Relaxed structures from a DFT study of AlMe2Cl adsorbed on hydroxylated α-Al2O3(0001), with 5.1 terminal OH and 5.1 bridging OH per nm²

They can include metastable forms and reference structures, such as a clean host or a free molecule. Learned potentials proposed many of the starting structures, and made any amorphous part.

A slab (Al57C2ClH34O98), relaxed in r2SCAN+rVV10 with the first 56 atoms held:
192
Lattice="12.5758 0 0 -6.2879 10.891 0 0 0 33" pbc="T T F"
H 12.078 0.426 5.001
H 7.579 1.984 5.002
H 3.086 3.545 5.004
H -1.402 5.098 5.001
H 6.686 6.653 5.001
H 2.189 8.203 5
H -2.3 9.76 5
O 7.993 1.371 5.608
O 3.509 2.935 5.607
O -0.982 4.489 5.608
O 7.103 6.043 5.608
O 2.608 7.595 5.608
O -1.886 9.149 5.608
O 6.199 10.703 5.608
H 1.772 1.181 7.071
H 9.855 2.739 7.071
H 5.361 4.297 7.069
H 0.868 5.855 7.068
H -3.622 7.409 7.069
H 4.464 8.963 7.069
H -0.028 10.52 7.068
Al 7.934 1.521 7.303
Al 3.443 3.078 7.303
Al -1.048 4.633 7.303
Al 7.036 6.189 7.303
Al 2.545 7.744 7.303
Al -1.947 9.3 7.302
Al 6.138 10.855 7.303
O 1.209 1.086 7.858
O 9.293 2.642 7.858
O 4.803 4.198 7.859
O 0.311 5.755 7.858
O -4.18 7.31 7.858
O 3.904 8.866 7.857
O -0.588 10.422 7.856
O 10.981 0.625 8.012
O 3.784 1.529 8.037
O 6.489 2.181 8.012
O -0.707 3.085 8.038
O 1.997 3.737 8.011
O 7.378 4.64 8.038
O -2.493 5.293 8.012
O 2.887 6.196 8.038
O 5.591 6.848 8.012
O -1.605 7.752 8.038
O 1.1 8.405 8.012
O 6.479 9.307 8.038
O -3.392 9.96 8.012
O 1.988 10.864 8.038
Al 5.336 1.127 8.858
Al 0.845 2.683 8.858
Al 8.929 4.239 8.858
Al 4.438 5.795 8.858
Al -0.054 7.351 8.858
Al -4.545 8.906 8.858
Al 3.539 10.462 8.858
Al 2.732 0.52 9.201
Al 10.816 2.076 9.204
Al 6.327 3.632 9.203
Al 1.833 5.189 9.201
Al -2.658 6.744 9.202
Al 5.426 8.301 9.204
Al 0.936 9.856 9.203
O 4.306 0.079 10.093
O 6.748 0.549 10.128
O 9.608 0.964 10.144
O -0.188 1.637 10.101
O 2.254 2.105 10.127
O 5.118 2.521 10.137
O 7.899 3.191 10.1
O 10.34 3.658 10.131
O 0.624 4.074 10.143
O 3.405 4.747 10.098
O 5.847 5.218 10.129
O 8.709 5.632 10.14
O -1.084 6.301 10.098
O 1.356 6.768 10.127
O 4.216 7.187 10.141
O 6.997 7.86 10.099
O -3.138 8.327 10.123
O -0.274 8.743 10.135
O 2.508 9.416 10.098
O 4.949 9.886 10.131
O -4.768 10.301 10.141
Al 3.58 3.115 10.945
Al -1.811 9.338 10.946
Al 12.559 0.006 10.96
Al 8.071 1.559 10.962
Al -0.915 4.672 10.956
Al 7.172 6.228 10.956
Al 2.676 7.786 10.955
Al 5.413 1.028 11.46
Al 0.912 2.589 11.459
Al 8.998 4.141 11.463
Al 4.508 5.703 11.462
Al 0.017 7.252 11.461
Al -4.481 8.81 11.459
Al 3.608 10.368 11.467
O 8.358 0.074 12.283
O 11.221 0.493 12.3
O 1.086 0.962 12.324
O 3.871 1.627 12.264
O 6.73 2.045 12.29
O 9.171 2.512 12.327
O -0.619 3.182 12.291
O 2.233 3.599 12.295
O 4.684 4.069 12.313
O 7.459 4.742 12.275
O -2.253 5.156 12.285
O 0.19 5.619 12.328
O 2.969 6.293 12.28
O 5.829 6.716 12.294
O 8.268 7.182 12.316
O -1.527 7.846 12.264
O 1.338 8.261 12.277
O 3.784 8.734 12.317
O 6.557 9.411 12.282
O -3.153 9.821 12.274
O -0.706 10.29 12.313
Al 2.666 0.502 13.203
Al 10.736 2.073 13.234
Al 6.26 3.63 13.218
Al 1.763 5.188 13.228
Al -2.735 6.74 13.215
Al 5.347 8.302 13.227
Al 0.866 9.844 13.235
Al 3.663 3.025 13.531
Al -1.741 9.238 13.537
Al 8.139 1.463 13.568
Al -0.854 4.585 13.556
Al 7.237 6.143 13.557
Al 2.745 7.687 13.553
Al 6.334 10.805 13.564
O 6.976 0.424 14.421
O 9.692 1.053 14.399
O 2.525 1.959 14.388
O 5.2 2.621 14.377
O -2.003 3.531 14.406
O 0.695 4.174 14.418
O 6.089 5.086 14.409
O 8.787 5.733 14.371
O 1.588 6.638 14.414
O 4.298 7.282 14.387
O -2.901 8.194 14.389
O -0.204 8.838 14.364
O 5.182 9.761 14.426
O -4.686 10.403 14.373
O 3.271 4.618 14.535
O 2.353 9.278 14.501
O -2.116 10.828 14.531
O -0.3 1.513 14.596
O 7.775 3.068 14.563
O -1.213 6.175 14.558
O 6.877 7.742 14.58
Al 1.072 2.607 15.035
Al 5.515 1.065 15.109
Al 9.132 4.195 15.126
Al 4.636 5.73 15.117
Al 0.142 7.308 15.127
Al -4.331 8.862 15.119
Al 3.709 10.379 15.132
H 7.213 2.977 15.349
H -2.637 10.698 15.342
H 11.722 1.455 15.413
H 2.753 4.523 15.351
H -1.766 6.087 15.353
H 6.295 7.665 15.354
H 1.907 9.167 15.362
O 3.28 10.059 16.745
O 5.27 1.187 16.793
O 1.449 2.611 16.782
O 9.064 4.367 16.817
O 4.474 5.726 16.808
O -0.013 7.488 16.803
O -4.311 9.081 16.806
H 2.257 2.106 16.951
H 5.631 0.576 17.436
H 9.526 3.746 17.385
H 5.009 5.208 17.408
H -3.893 8.484 17.425
Cl 11.141 1.825 17.47
H 0.3 6.896 17.486
H 3.653 10.473 17.521
H -0.578 5.043 17.813
Al 0.412 2.748 18.342
C 0.05 4.643 18.616
H 0.986 5.213 18.642
H 1.41 0.551 19.187
C 1.29 1.556 19.603
H -0.474 4.848 19.553
H 2.286 1.913 19.885
H 0.725 1.448 20.533

A slab (Al57C2ClH34O98), relaxed in r2SCAN+rVV10 with the first 56 atoms held:
192
Lattice="12.5758 0 0 -6.2879 10.891 0 0 0 33" pbc="T T F"
H 12.078 0.426 5.001
H 7.579 1.984 5.002
H 3.086 3.545 5.004
H -1.402 5.098 5.001
H 6.686 6.653 5.001
H 2.189 8.203 5
H -2.3 9.76 5
O 7.993 1.371 5.608
O 3.509 2.935 5.607
O -0.982 4.489 5.608
O 7.103 6.043 5.608
O 2.608 7.595 5.608
O -1.886 9.149 5.608
O 6.199 10.703 5.608
H 1.772 1.181 7.071
H 9.855 2.739 7.071
H 5.361 4.297 7.069
H 0.868 5.855 7.068
H -3.622 7.409 7.069
H 4.464 8.963 7.069
H -0.028 10.52 7.068
Al 7.934 1.521 7.303
Al 3.443 3.078 7.303
Al -1.048 4.633 7.303
Al 7.036 6.189 7.303
Al 2.545 7.744 7.303
Al -1.947 9.3 7.302
Al 6.138 10.855 7.303
O 1.209 1.086 7.858
O 9.293 2.642 7.858
O 4.803 4.198 7.859
O 0.311 5.755 7.858
O -4.18 7.31 7.858
O 3.904 8.866 7.857
O -0.588 10.422 7.856
O 10.981 0.625 8.012
O 3.784 1.529 8.037
O 6.489 2.181 8.012
O -0.707 3.085 8.038
O 1.997 3.737 8.011
O 7.378 4.64 8.038
O -2.493 5.293 8.012
O 2.887 6.196 8.038
O 5.591 6.848 8.012
O -1.605 7.752 8.038
O 1.1 8.405 8.012
O 6.479 9.307 8.038
O -3.392 9.96 8.012
O 1.988 10.864 8.038
Al 5.336 1.127 8.858
Al 0.845 2.683 8.858
Al 8.929 4.239 8.858
Al 4.438 5.795 8.858
Al -0.054 7.351 8.858
Al -4.545 8.906 8.858
Al 3.539 10.462 8.858
Al 2.734 0.52 9.203
Al 10.816 2.077 9.202
Al 6.325 3.632 9.202
Al 1.833 5.189 9.203
Al -2.657 6.744 9.203
Al 5.427 8.299 9.201
Al 0.935 9.855 9.204
O 4.306 0.079 10.1
O 6.747 0.546 10.131
O 9.607 0.963 10.143
O -0.188 1.635 10.098
O 2.254 2.106 10.129
O 5.116 2.52 10.14
O 7.899 3.189 10.098
O 10.339 3.656 10.127
O 0.623 4.076 10.141
O 3.404 4.748 10.099
O 5.845 5.215 10.123
O 8.709 5.631 10.135
O -1.085 6.305 10.098
O 1.356 6.774 10.131
O 4.215 7.189 10.141
O 7 7.858 10.093
O -3.133 8.329 10.128
O -0.273 8.744 10.144
O 2.507 9.416 10.101
O 4.948 9.884 10.127
O -4.763 10.3 10.136
Al 12.563 0.003 10.945
Al 7.172 6.226 10.946
Al 8.068 1.56 10.956
Al 3.579 3.117 10.956
Al -0.916 4.674 10.955
Al 2.678 7.785 10.96
Al -1.81 9.339 10.962
Al 5.405 1.03 11.463
Al 0.915 2.592 11.462
Al 9 4.14 11.462
Al 4.502 5.699 11.459
Al 0.015 7.256 11.467
Al -4.468 8.806 11.459
Al 3.607 10.368 11.459
O 8.364 0.07 12.291
O 11.216 0.487 12.295
O 1.092 0.957 12.314
O 3.866 1.631 12.275
O 6.73 2.044 12.285
O 9.173 2.507 12.328
O -0.624 3.181 12.28
O 2.236 3.604 12.293
O 4.675 4.07 12.315
O 7.456 4.735 12.264
O -2.255 5.149 12.278
O 0.191 5.622 12.317
O 2.964 6.299 12.282
O 5.83 6.709 12.274
O 8.277 7.178 12.313
O -1.523 7.853 12.283
O 1.34 8.272 12.3
O 3.781 8.742 12.324
O 6.567 9.406 12.263
O -3.15 9.824 12.29
O -0.71 10.291 12.327
Al 2.667 0.518 13.218
Al 10.746 2.076 13.228
Al 6.248 3.628 13.214
Al 1.754 5.19 13.227
Al -2.727 6.732 13.235
Al 5.361 8.281 13.202
Al 0.855 9.852 13.234
Al 7.242 6.127 13.538
Al -6.218 10.804 13.531
Al 8.13 1.473 13.557
Al 3.644 3.031 13.556
Al -0.849 4.575 13.554
Al 2.741 7.693 13.564
Al -1.741 9.242 13.567
O 6.981 0.419 14.407
O 9.678 1.062 14.418
O 2.496 1.974 14.409
O 5.194 2.621 14.371
O -2.006 3.526 14.415
O 0.705 4.17 14.387
O 6.081 5.082 14.389
O 8.779 5.726 14.365
O 1.588 6.65 14.427
O 4.297 7.291 14.373
O -2.905 8.203 14.421
O -0.189 8.833 14.398
O 5.221 9.739 14.387
O -4.681 10.4 14.377
O -0.321 1.506 14.534
O -1.24 6.166 14.502
O 6.867 7.717 14.531
O 7.771 3.063 14.559
O 3.283 4.63 14.578
O 2.395 9.292 14.597
O -2.106 10.847 14.563
Al 3.768 10.385 15.035
Al 5.539 1.083 15.126
Al 1.043 2.618 15.117
Al 9.125 4.198 15.129
Al 4.651 5.75 15.119
Al 0.115 7.268 15.132
Al -4.365 8.844 15.108
H 6.346 7.587 15.342
H -2.667 10.755 15.349
H 11.737 1.411 15.35
H 7.213 2.977 15.351
H 2.702 4.553 15.352
H -1.686 6.055 15.363
H 1.843 9.234 15.414
O -0.315 6.951 16.746
O 5.472 1.253 16.816
O 0.883 2.613 16.808
O 8.973 4.383 16.805
O 4.667 5.966 16.805
O -4.608 8.962 16.794
O 4.147 10.386 16.782
H 4.959 9.887 16.95
H 5.936 0.634 17.383
H 1.419 2.096 17.407
H 5.088 5.368 17.422
H -4.243 8.351 17.433
H 9.274 3.784 17.487
H 0.06 7.362 17.522
Cl 1.269 9.601 17.477
H 8.437 1.923 17.767
Al 3.115 10.529 18.345
C 9.048 1.54 18.591
H 9.988 2.103 18.62
H 4.132 8.345 19.207
H 8.507 1.767 19.513
C 3.99 9.349 19.619
H 4.976 9.722 19.919
H 3.41 9.235 20.539

A slab (Al57C2ClH34O98), relaxed in r2SCAN+rVV10 with the first 56 atoms held:
192
Lattice="12.5758 0 0 -6.2879 10.891 0 0 0 33" pbc="T T F"
H 12.078 0.426 5.001
H 7.579 1.984 5.002
H 3.086 3.545 5.004
H -1.402 5.098 5.001
H 6.686 6.653 5.001
H 2.189 8.203 5
H -2.3 9.76 5
O 7.993 1.371 5.608
O 3.509 2.935 5.607
O -0.982 4.489 5.608
O 7.103 6.043 5.608
O 2.608 7.595 5.608
O -1.886 9.149 5.608
O 6.199 10.703 5.608
H 1.772 1.181 7.071
H 9.855 2.739 7.071
H 5.361 4.297 7.069
H 0.868 5.855 7.068
H -3.622 7.409 7.069
H 4.464 8.963 7.069
H -0.028 10.52 7.068
Al 7.934 1.521 7.303
Al 3.443 3.078 7.303
Al -1.048 4.633 7.303
Al 7.036 6.189 7.303
Al 2.545 7.744 7.303
Al -1.947 9.3 7.302
Al 6.138 10.855 7.303
O 1.209 1.086 7.858
O 9.293 2.642 7.858
O 4.803 4.198 7.859
O 0.311 5.755 7.858
O -4.18 7.31 7.858
O 3.904 8.866 7.857
O -0.588 10.422 7.856
O 10.981 0.625 8.012
O 3.784 1.529 8.037
O 6.489 2.181 8.012
O -0.707 3.085 8.038
O 1.997 3.737 8.011
O 7.378 4.64 8.038
O -2.493 5.293 8.012
O 2.887 6.196 8.038
O 5.591 6.848 8.012
O -1.605 7.752 8.038
O 1.1 8.405 8.012
O 6.479 9.307 8.038
O -3.392 9.96 8.012
O 1.988 10.864 8.038
Al 5.336 1.127 8.858
Al 0.845 2.683 8.858
Al 8.929 4.239 8.858
Al 4.438 5.795 8.858
Al -0.054 7.351 8.858
Al -4.545 8.906 8.858
Al 3.539 10.462 8.858
Al 2.732 0.52 9.204
Al 10.816 2.075 9.201
Al 6.326 3.632 9.204
Al 1.834 5.189 9.2
Al -2.659 6.745 9.203
Al 5.428 8.298 9.203
Al 0.935 9.857 9.203
O 4.303 0.082 10.102
O 6.744 0.55 10.131
O 9.607 0.962 10.137
O -0.184 1.633 10.094
O 2.257 2.104 10.13
O 5.114 2.519 10.146
O 7.895 3.192 10.098
O 10.338 3.661 10.124
O 0.626 4.076 10.134
O 3.406 4.747 10.098
O 5.849 5.215 10.131
O 8.708 5.632 10.142
O -1.087 6.306 10.095
O 1.355 6.774 10.125
O 4.218 7.187 10.139
O 7.003 7.856 10.101
O -3.134 8.327 10.133
O -0.276 8.745 10.142
O 2.507 9.414 10.098
O 4.948 9.88 10.124
O -4.764 10.298 10.139
Al 12.56 0 10.947
Al -0.913 4.674 10.94
Al 8.07 1.561 10.957
Al 3.576 3.119 10.959
Al 7.173 6.226 10.961
Al 2.678 7.782 10.952
Al -1.813 9.342 10.959
Al 5.403 1.036 11.467
Al 0.915 2.583 11.457
Al 9 4.143 11.465
Al 4.509 5.7 11.461
Al 0.012 7.259 11.46
Al -4.47 8.804 11.467
Al 3.605 10.363 11.458
O 8.356 0.072 12.277
O 11.222 0.481 12.273
O 1.091 0.957 12.322
O 3.862 1.628 12.296
O 6.727 2.05 12.298
O 9.168 2.502 12.301
O -0.626 3.18 12.257
O 2.234 3.596 12.29
O 4.675 4.067 12.32
O 7.466 4.739 12.285
O -2.256 5.161 12.286
O 0.189 5.622 12.3
O 2.967 6.296 12.27
O 5.834 6.71 12.287
O 8.281 7.175 12.338
O -1.521 7.851 12.287
O 1.337 8.27 12.289
O 3.781 8.734 12.317
O 6.564 9.401 12.272
O -3.152 9.824 12.293
O -0.71 10.296 12.323
Al 2.655 0.515 13.235
Al 10.738 2.062 13.194
Al 6.248 3.633 13.215
Al 1.755 5.186 13.205
Al 5.355 8.288 13.215
Al 0.862 9.857 13.22
Al -2.722 6.737 13.254
Al -0.858 4.576 13.52
Al 2.749 7.691 13.549
Al 6.34 10.792 13.541
Al 8.146 1.476 13.562
Al 3.643 3.023 13.567
Al 7.251 6.128 13.567
Al -1.745 9.25 13.557
O 6.99 0.421 14.413
O 9.697 1.047 14.368
O 2.478 1.989 14.449
O 5.205 2.623 14.39
O -2.022 3.508 14.358
O 0.69 4.182 14.361
O 6.08 5.081 14.397
O 8.792 5.726 14.424
O 1.596 6.637 14.399
O 4.297 7.283 14.375
O -2.894 8.204 14.424
O -0.193 8.846 14.387
O 5.191 9.741 14.399
O -4.69 10.398 14.38
O -0.326 1.493 14.526
O 3.273 4.625 14.547
O -1.205 6.166 14.539
O 7.838 3.061 14.597
O 6.876 7.725 14.566
O 2.383 9.283 14.565
O -2.116 10.851 14.557
Al 5.542 1.072 15.125
Al 0.996 2.635 15.097
Al 4.636 5.737 15.112
Al 0.145 7.288 15.101
Al -4.347 8.855 15.128
Al 3.748 10.398 15.113
Al 9.186 4.218 15.213
H 11.69 1.398 15.314
H 7.229 2.979 15.35
H 2.717 4.544 15.338
H -1.657 5.944 15.382
H 6.32 7.63 15.357
H 1.819 9.184 15.35
H -2.645 10.74 15.366
H -1.397 4.093 16.609
O -2.222 4.61 16.635
O 5.416 1.161 16.817
O 0.598 2.865 16.753
O 4.503 5.848 16.806
O 0.075 7.367 16.804
O -4.455 9.013 16.816
O 3.705 10.565 16.808
Cl 7.624 4.404 17.2
H 5.866 0.583 17.431
H 5.005 5.287 17.397
H 0.62 6.834 17.38
H 4.127 9.959 17.416
H 0.813 2.278 17.477
H -4.02 8.453 17.46
H -2.464 7.298 18.125
Al 9.586 4.812 18.309
H 10.003 2.344 18.855
C -2.974 6.679 18.872
H -3.985 7.07 19.031
C 10.101 3.288 19.4
H -1.432 3.366 19.728
H -2.433 6.828 19.811
H 9.497 3.2 20.308

A slab (Al57C2ClH34O98), relaxed in r2SCAN+rVV10 with the first 56 atoms held:
192
Lattice="12.5758 0 0 -6.2879 10.891 0 0 0 33" pbc="T T F"
H 12.078 0.426 5.001
H 7.579 1.984 5.002
H 3.086 3.545 5.004
H -1.402 5.098 5.001
H 6.686 6.653 5.001
H 2.189 8.203 5
H -2.3 9.76 5
O 7.993 1.371 5.608
O 3.509 2.935 5.607
O -0.982 4.489 5.608
O 7.103 6.043 5.608
O 2.608 7.595 5.608
O -1.886 9.149 5.608
O 6.199 10.703 5.608
H 1.772 1.181 7.071
H 9.855 2.739 7.071
H 5.361 4.297 7.069
H 0.868 5.855 7.068
H -3.622 7.409 7.069
H 4.464 8.963 7.069
H -0.028 10.52 7.068
Al 7.934 1.521 7.303
Al 3.443 3.078 7.303
Al -1.048 4.633 7.303
Al 7.036 6.189 7.303
Al 2.545 7.744 7.303
Al -1.947 9.3 7.302
Al 6.138 10.855 7.303
O 1.209 1.086 7.858
O 9.293 2.642 7.858
O 4.803 4.198 7.859
O 0.311 5.755 7.858
O -4.18 7.31 7.858
O 3.904 8.866 7.857
O -0.588 10.422 7.856
O 10.981 0.625 8.012
O 3.784 1.529 8.037
O 6.489 2.181 8.012
O -0.707 3.085 8.038
O 1.997 3.737 8.011
O 7.378 4.64 8.038
O -2.493 5.293 8.012
O 2.887 6.196 8.038
O 5.591 6.848 8.012
O -1.605 7.752 8.038
O 1.1 8.405 8.012
O 6.479 9.307 8.038
O -3.392 9.96 8.012
O 1.988 10.864 8.038
Al 5.336 1.127 8.858
Al 0.845 2.683 8.858
Al 8.929 4.239 8.858
Al 4.438 5.795 8.858
Al -0.054 7.351 8.858
Al -4.545 8.906 8.858
Al 3.539 10.462 8.858
Al 2.731 0.521 9.202
Al 10.816 2.076 9.203
Al 6.327 3.632 9.205
Al 1.834 5.188 9.202
Al -2.657 6.743 9.202
Al 5.425 8.3 9.201
Al 0.936 9.857 9.203
O 4.305 0.083 10.098
O 6.748 0.554 10.136
O 9.607 0.964 10.14
O -0.184 1.634 10.094
O 2.259 2.102 10.132
O 5.118 2.518 10.15
O 7.896 3.189 10.101
O 10.337 3.66 10.128
O 0.628 4.076 10.137
O 3.408 4.744 10.102
O 5.845 5.214 10.129
O 8.709 5.631 10.139
O -1.084 6.302 10.096
O 1.356 6.772 10.126
O 4.217 7.187 10.138
O 6.997 7.859 10.094
O -3.136 8.328 10.123
O -0.275 8.746 10.139
O 2.506 9.415 10.098
O 4.947 9.882 10.125
O -4.766 10.299 10.139
Al 7.171 6.229 10.949
Al -1.815 9.342 10.944
Al 12.557 0.003 10.951
Al 8.075 1.562 10.966
Al 3.578 3.115 10.962
Al -0.913 4.669 10.955
Al 2.68 7.783 10.952
Al 5.409 1.036 11.465
Al 0.916 2.587 11.459
Al 8.997 4.147 11.466
Al 4.508 5.693 11.465
Al 0.014 7.252 11.459
Al -4.479 8.81 11.458
Al 3.605 10.365 11.461
O 8.358 0.076 12.282
O 11.222 0.484 12.279
O 1.088 0.957 12.319
O 3.873 1.626 12.298
O 6.725 2.05 12.325
O 9.169 2.51 12.316
O -0.619 3.185 12.261
O 2.243 3.594 12.29
O 4.682 4.059 12.339
O 7.45 4.736 12.268
O -2.25 5.161 12.289
O 0.189 5.624 12.314
O 2.968 6.291 12.273
O 5.825 6.714 12.285
O 8.266 7.184 12.306
O -1.526 7.843 12.271
O 1.338 8.265 12.282
O 3.778 8.734 12.316
O 6.558 9.405 12.274
O -3.153 9.825 12.278
O -0.708 10.298 12.32
Al 2.65 0.514 13.217
Al 10.752 2.066 13.208
Al 6.258 3.635 13.245
Al 1.758 5.183 13.211
Al -2.742 6.736 13.227
Al 5.345 8.295 13.219
Al 0.869 9.844 13.217
Al 7.223 6.138 13.537
Al -1.752 9.234 13.529
Al 8.156 1.487 13.576
Al 3.641 3.024 13.57
Al -0.835 4.583 13.554
Al 2.743 7.682 13.551
Al 6.338 10.796 13.552
O 8.762 5.734 14.336
O 7.005 0.414 14.418
O 9.699 1.046 14.378
O 2.494 1.97 14.434
O 5.192 2.608 14.443
O -1.99 3.504 14.365
O 0.718 4.161 14.363
O 6.078 5.084 14.401
O 1.581 6.633 14.398
O 4.292 7.281 14.377
O -2.901 8.193 14.391
O -0.21 8.845 14.361
O 5.185 9.746 14.408
O -4.685 10.389 14.376
O -0.317 1.496 14.537
O -2.129 10.832 14.544
O 7.829 3.087 14.63
O 3.282 4.622 14.568
O -1.201 6.136 14.636
O 6.866 7.728 14.565
O 2.371 9.267 14.556
Al 5.533 1.027 15.053
Al 1.025 2.618 15.12
Al 9.204 4.244 15.115
Al 4.641 5.743 15.13
Al 0.137 7.304 15.118
Al -4.344 8.839 15.114
Al 3.731 10.389 15.119
H 11.719 1.398 15.34
H 2.696 4.548 15.339
H -2.694 10.715 15.327
H 7.282 3.019 15.449
H 6.307 7.623 15.353
H 1.861 9.113 15.372
H -1.704 5.886 15.458
O 9.75 4.856 16.632
O 5.517 0.692 16.807
O 0.763 2.71 16.794
O 4.59 5.89 16.823
O 0.258 7.686 16.78
O -4.35 9.006 16.808
O 3.595 10.488 16.811
H -0.364 10.73 17.017
H -2.369 4.31 17.274
H 3.42 2.931 17.374
H 5.094 5.285 17.372
H 0.654 7.12 17.442
H -3.967 8.355 17.395
H 4.026 9.904 17.433
H 1.353 2.412 17.486
Cl 6.844 3.419 17.512
Al 5.509 1.823 18.307
C 3.685 2.518 18.354
H 2.985 1.705 18.582
H 3.518 3.312 19.085
H 7.356 0.437 19.411
C 6.368 0.795 19.716
H -0.508 10.811 20.011
H 6.517 1.389 20.622

The free adsorbate (AlC2ClH6), relaxed in r2SCAN+rVV10:
10
AlC2ClH6
Al -0.454 -0.271 -0.244
C -0.395 1.656 -0.43
H 0.573 2.081 -0.16
H -1.147 2.123 0.214
H -0.632 1.968 -1.45
C 0.845 -1.39 0.659
H 1.615 -0.817 1.179
H 1.348 -2.048 -0.055
H 0.361 -2.046 1.387
Cl -2.113 -1.257 -1.1
